Relaxed structures: F-43m CdS(110) on Fm-3m PbS(100)

3 cells of CdS(110) on 4 of PbS(100), with [001] along [001]; the film is strained by +1.4% and −4.4% in the plane and +1.1% along its normal. The learned potential PET-MAD placed the film on the substrate, for up to three pairs of terminations. DFT then relaxed up to 6 Å on each side of the interface, with the rest of the substrate held and the rest of the film rigid, and the same atoms of each slab alone.

The interface (33 Cd, 32 Pb and 65 S atoms), relaxed in r2SCAN+rVV10:
130
Lattice="4.2033 4.2033 0 -8.4066 8.4066 0 0 0 60.48" pbc="T T F"
Pb -2.097 2.104 7.923
Pb -6.301 6.307 7.923
Pb -2.097 6.307 7.923
Pb -6.3 10.511 7.923
S 0.006 0.008 7.969
S -4.197 4.211 7.969
S 0.006 4.211 7.969
S -4.197 8.414 7.969
S -2.096 2.099 10.7
Pb -4.201 4.201 10.744
Pb 0.003 4.201 10.744
S -6.3 6.302 10.7
S -2.096 6.302 10.7
Pb -8.404 8.404 10.744
Pb -4.201 8.404 10.744
S -6.3 10.505 10.7
S 0 0 13.853
Pb -2.102 2.102 13.853
Pb 2.102 2.102 13.853
S -4.203 4.203 13.853
S 0 4.203 13.853
Pb -6.305 6.305 13.853
Pb -2.102 6.305 13.853
S -4.203 8.407 13.853
Pb 0 0 16.825
S -2.102 2.102 16.825
S 2.102 2.102 16.825
Pb -4.203 4.203 16.825
Pb 0 4.203 16.825
S -6.305 6.305 16.825
S -2.102 6.305 16.825
Pb -4.203 8.407 16.825
S 0 0 19.798
Pb -2.102 2.102 19.798
Pb 2.102 2.102 19.798
S -4.203 4.203 19.798
S 0 4.203 19.798
Pb -6.305 6.305 19.798
Pb -2.102 6.305 19.798
S -4.203 8.407 19.798
Pb 0 0 22.77
S -2.102 2.102 22.77
S 2.102 2.102 22.77
Pb -4.203 4.203 22.77
Pb 0 4.203 22.77
S -6.305 6.305 22.77
S -2.102 6.305 22.77
Pb -4.203 8.407 22.77
S 0.041 0.042 25.752
Pb 2.124 2.13 25.779
S -0.019 4.198 25.79
Pb -2.112 6.298 25.83
Pb 2.094 6.279 25.762
S -4.207 8.388 25.788
Pb -2.126 10.502 25.76
S -4.184 4.223 25.984
S -6.196 10.612 28.486
Pb 4.179 4.184 28.576
S -2.042 6.358 28.565
Pb -4.257 8.368 28.741
Pb -0.056 4.165 28.75
Pb -0.113 8.302 28.75
S 1.996 6.129 28.92
S -2.275 10.399 28.917
S 1.118 1.119 31.406
Cd -1.312 1.744 31.489
S -1.313 4.248 31.52
Cd -6.662 7.096 31.487
S -4.158 7.099 31.515
Cd -3.645 4.768 32.03
Cd 2.18 2.184 33.376
S 2.031 4.734 33.533
S -3.675 10.443 33.531
S -0.781 7.633 33.622
Cd -0.42 5.116 33.679
Cd -3.298 7.992 33.677
S 1.321 1.327 35.638
Cd -1.184 1.541 35.627
Cd -6.871 7.228 35.627
S -1.504 4.064 35.692
Cd -3.988 4.425 35.715
S -4.348 6.908 35.692
Cd 2.292 2.296 37.752
S 1.993 4.801 37.752
Cd -0.51 5.099 37.752
S -0.809 7.603 37.752
Cd -3.312 7.901 37.752
S -3.611 10.405 37.752
S 1.293 1.298 39.847
Cd -1.211 1.596 39.847
S -1.51 4.1 39.847
Cd -4.013 4.398 39.847
S -4.312 6.902 39.847
Cd -6.815 7.2 39.847
Cd 2.292 2.296 41.942
S 1.993 4.801 41.941
Cd -0.51 5.099 41.942
S -0.809 7.603 41.941
Cd -3.312 7.901 41.942
S -3.611 10.405 41.941
S 1.293 1.298 44.036
Cd -1.211 1.596 44.037
S -1.51 4.1 44.036
Cd -4.013 4.398 44.037
S -4.312 6.902 44.036
Cd -6.815 7.2 44.037
Cd 2.292 2.296 46.132
S 1.993 4.801 46.131
Cd -0.51 5.099 46.132
S -0.809 7.603 46.131
Cd -3.312 7.901 46.132
S -3.611 10.405 46.131
Cd -1.169 1.63 48.16
Cd -3.971 4.432 48.16
Cd -6.774 7.234 48.16
S -1.469 4.133 48.264
S -4.272 6.936 48.264
S -7.074 9.738 48.264
S 2.006 4.809 50.236
S -0.796 7.611 50.236
S -3.598 10.413 50.236
Cd 2.31 2.311 50.44
Cd -0.492 5.113 50.44
Cd -3.295 7.915 50.44
Cd -0.891 1.9 51.871
Cd -3.693 4.702 51.871
Cd -6.496 7.505 51.871
S -1.408 4.186 52.568
S -4.21 6.988 52.568
S -7.013 9.79 52.568

The strained slab of F-43m CdS(110) alone (33 Cd and 33 S atoms), relaxed in r2SCAN+rVV10:
66
Lattice="4.2033 4.2033 0 -8.4066 8.4066 0 0 0 34.56" pbc="T T F"
S -1.428 4.173 6.654
S -4.23 6.975 6.654
S -7.032 9.777 6.654
Cd -0.911 1.887 7.351
Cd -3.713 4.689 7.35
Cd -6.515 7.491 7.351
Cd 2.29 2.297 8.782
Cd -0.512 5.1 8.782
Cd -3.314 7.902 8.782
S 1.987 4.795 8.986
S -0.816 7.597 8.985
S -3.618 10.399 8.985
S 1.314 1.317 10.959
S -1.489 4.12 10.959
S -4.291 6.922 10.959
Cd -1.188 1.616 11.06
Cd -3.991 4.418 11.06
Cd -6.793 7.221 11.06
Cd 2.273 2.283 13.091
S 1.974 4.787 13.09
Cd -0.529 5.085 13.091
S -0.828 7.589 13.09
Cd -3.331 7.887 13.091
S -3.63 10.392 13.09
S 1.274 1.285 15.185
Cd -1.23 1.582 15.185
S -1.529 4.087 15.185
Cd -4.032 4.385 15.185
S -4.331 6.889 15.185
Cd -6.834 7.187 15.185
Cd 2.273 2.283 17.28
S 1.974 4.787 17.28
Cd -0.529 5.085 17.28
S -0.828 7.589 17.28
Cd -3.331 7.887 17.28
S -3.63 10.392 17.28
S 1.274 1.285 19.374
Cd -1.23 1.582 19.375
S -1.529 4.087 19.374
Cd -4.032 4.385 19.375
S -4.331 6.889 19.374
Cd -6.834 7.187 19.375
Cd 2.273 2.283 21.47
S 1.974 4.787 21.469
Cd -0.529 5.085 21.47
S -0.828 7.589 21.469
Cd -3.331 7.887 21.47
S -3.63 10.392 21.469
Cd -1.188 1.616 23.499
Cd -3.99 4.418 23.499
Cd -6.793 7.221 23.499
S 1.314 1.317 23.602
S -1.488 4.12 23.602
S -4.291 6.922 23.602
S 1.987 4.795 25.575
S -0.815 7.597 25.575
S -3.617 10.399 25.575
Cd 2.291 2.297 25.778
Cd -0.511 5.1 25.778
Cd -3.314 7.902 25.778
Cd -0.91 1.887 27.209
Cd -3.712 4.689 27.209
Cd -6.515 7.491 27.209
S -1.427 4.173 27.906
S -4.229 6.975 27.906
S -7.032 9.777 27.906
